Relaxed crystal structures

Ta3Hg2N (P4132), relaxed in r2SCAN:
{"group": "P4_132", "cell": {"a": 7.217}, "sites": [["Ta", "12d", 0.125, 0.2101, 0.4601], ["Hg", "8c", 0.0661, 0.0661, 0.0661], ["N", "4a", 0.375, 0.375, 0.375]]}

Nb3Zn2N (P4132), relaxed in r2SCAN:
{"group": "P4_132", "cell": {"a": 6.977}, "sites": [["Nb", "12d", 0.125, 0.2077, 0.4577], ["Zn", "8c", 0.0719, 0.0719, 0.0719], ["N", "4a", 0.375, 0.375, 0.375]]}

Ta3Cd2N (P4132), relaxed in r2SCAN:
{"group": "P4_132", "cell": {"a": 7.196}, "sites": [["Ta", "12d", 0.125, 0.2111, 0.4611], ["Cd", "8c", 0.07, 0.07, 0.07], ["N", "4a", 0.375, 0.375, 0.375]]}

Nb3Cd2N (P4132), relaxed in r2SCAN:
{"group": "P4_132", "cell": {"a": 7.229}, "sites": [["Nb", "12d", 0.125, 0.2125, 0.4625], ["Cd", "8c", 0.0708, 0.0708, 0.0708], ["N", "4a", 0.375, 0.375, 0.375]]}

Ta3Ag2N (P4132), relaxed in r2SCAN:
{"group": "P4_132", "cell": {"a": 7.095}, "sites": [["Ta", "12d", 0.125, 0.2096, 0.4596], ["Ag", "8c", 0.0686, 0.0686, 0.0686], ["N", "4a", 0.375, 0.375, 0.375]]}

Ta3Au2N (P4132), relaxed in r2SCAN:
{"group": "P4_132", "cell": {"a": 7.095}, "sites": [["Ta", "12d", 0.125, 0.2061, 0.4561], ["Au", "8c", 0.0628, 0.0628, 0.0628], ["N", "4a", 0.375, 0.375, 0.375]]}

Ta3Cu2N (P4132), relaxed in r2SCAN:
{"group": "P4_132", "cell": {"a": 6.869}, "sites": [["Ta", "12d", 0.125, 0.2062, 0.4562], ["Cu", "8c", 0.0715, 0.0715, 0.0715], ["N", "4a", 0.375, 0.375, 0.375]]}
